Relaxed surfaces of CuGaO2 (R-3m)

Miller indices refer to the conventional cell with roughly a = 3.0 Å, c = 17.1 Å. A slab's termination, or an adsorbate's site, needn't be the most stable one. Unless it was free, the lattice is the bulk crystal's, which may come from another functional.

A (01-12) slab (6 Cu, 6 Ga and 12 O atoms), relaxed in r2SCAN+rVV10:
24
Lattice="2.954 0 0 0 5.9587 0 0 0 27.4527" pbc="T T F"
O 0 2.744 7.086
Ga 1.477 1.732 7.672
Cu 0 4.507 7.653
O 0 0.369 8.044
O 1.477 1.992 9.584
Ga 0 0.76 10.031
Cu 1.477 3.761 10.097
O 1.477 5.536 10.568
O 0 1.257 11.972
Ga 1.477 0.064 12.505
Cu 0 3.031 12.492
O 0 4.801 13.022
O 1.477 0.527 14.431
Ga 0 5.264 14.948
Cu 1.477 2.297 14.96
O 1.477 4.07 15.481
O 0 5.75 16.885
Cu 0 1.566 17.356
Ga 1.477 4.567 17.422
O 0 3.335 17.869
O 1.477 4.958 19.408
Cu 1.477 0.821 19.799
Ga 0 3.596 19.781
O 1.477 2.583 20.366

A (01-12) slab (9 Cu, 9 Ga and 18 O atoms), relaxed in r2SCAN+rVV10 with the first 12 atoms held:
36
Lattice="2.954 0 0 0 5.9587 0 0 0 34.8062" pbc="T T F"
O 1.477 0.529 14.424
Cu 1.477 2.298 14.952
Ga 0 5.277 14.952
O 1.477 4.066 15.48
O 0 5.755 16.875
Cu 0 1.565 17.403
Ga 1.477 4.545 17.403
O 0 3.334 17.931
O 1.477 5.023 19.326
Cu 1.477 0.833 19.854
Ga 0 3.813 19.854
O 1.477 2.602 20.383
O 0 2.746 7.083
Cu 0 4.508 7.65
Ga 1.477 1.732 7.669
O 0 0.37 8.041
O 1.477 1.994 9.581
Ga 0 0.762 10.028
Cu 1.477 3.763 10.093
O 1.477 5.537 10.566
O 0 1.258 11.97
Ga 1.477 0.063 12.502
Cu 0 3.031 12.493
O 0 4.801 13.024
O 0 4.289 21.782
Cu 0 0.1 22.313
Ga 1.477 3.068 22.304
O 0 1.873 22.837
O 1.477 3.552 24.241
Cu 1.477 5.327 24.713
Ga 0 2.369 24.778
O 1.477 1.137 25.225
O 0 2.761 26.765
Ga 1.477 1.398 27.138
Cu 0 4.582 27.156
O 0 0.385 27.723
